Relaxed structures: Hf2NbMo3

In Hf2NbMo3, every Hf atom was replaced by Zr or Ta. Each began in the structure of Hf2NbMo3, and the atoms and the lattice relaxed within its symmetry.

Hf2NbMo3 (R-3m), relaxed in LAK (VASP):
{"group": "R-3m", "cell": {"a": 5.42, "c": 13.512}, "sites": [["Hf", "6c", 0, 0, 0.3759], ["Mo", "9d", 0, 0.5, 0.5], ["Nb", "3a", 0, 0, 0]]}

Hf2NbMo3 (R-3m), relaxed in OFR2 (VASP):
{"group": "R-3m", "cell": {"a": 5.322, "c": 13.238}, "sites": [["Hf", "6c", 0, 0, 0.3758], ["Mo", "9d", 0, 0.5, 0.5], ["Nb", "3a", 0, 0, 0]]}

Zr2NbMo3 (R-3m), relaxed in LDA (VASP):
{"group": "R-3m", "cell": {"a": 5.299, "c": 13.285}, "sites": [["Mo", "9d", 0, 0.5, 0.5], ["Nb", "3a", 0, 0, 0], ["Zr", "6c", 0, 0, 0.376]]}

Zr2NbMo3 (R-3m), relaxed in LAK (VASP):
{"group": "R-3m", "cell": {"a": 5.456, "c": 13.653}, "sites": [["Mo", "9d", 0, 0.5, 0.5], ["Nb", "3a", 0, 0, 0], ["Zr", "6c", 0, 0, 0.3759]]}

Ta2NbMo3 (R-3m), relaxed in LDA (VASP):
{"group": "R-3m", "cell": {"a": 5.184, "c": 12.999}, "sites": [["Mo", "9d", 0, 0.5, 0.5], ["Nb", "3a", 0, 0, 0], ["Ta", "6c", 0, 0, 0.3773]]}

Ta2NbMo3 (R-3m), relaxed in LAK (VASP):
{"group": "R-3m", "cell": {"a": 5.312, "c": 13.29}, "sites": [["Mo", "9d", 0, 0.5, 0.5], ["Nb", "3a", 0, 0, 0], ["Ta", "6c", 0, 0, 0.3768]]}

Ta2NbMo3 (R-3m), relaxed in OFR2 (VASP):
{"group": "R-3m", "cell": {"a": 5.224, "c": 13.034}, "sites": [["Mo", "9d", 0, 0.5, 0.5], ["Nb", "3a", 0, 0, 0], ["Ta", "6c", 0, 0, 0.3769]]}

Ta2NbMo3 (R-3m), held on the lattice of Hf2NbMo3, relaxed in LDA (VASP):
{"group": "R-3m", "cell": {"a": 5.273, "c": 13.174}, "sites": [["Mo", "9d", 0, 0.5, 0.5], ["Nb", "3a", 0, 0, 0], ["Ta", "6c", 0, 0, 0.3776]]}

Ta2NbMo3 (R-3m), held on the lattice of Hf2NbMo3, relaxed in LAK (VASP):
{"group": "R-3m", "cell": {"a": 5.419, "c": 13.515}, "sites": [["Mo", "9d", 0, 0.5, 0.5], ["Nb", "3a", 0, 0, 0], ["Ta", "6c", 0, 0, 0.3769]]}
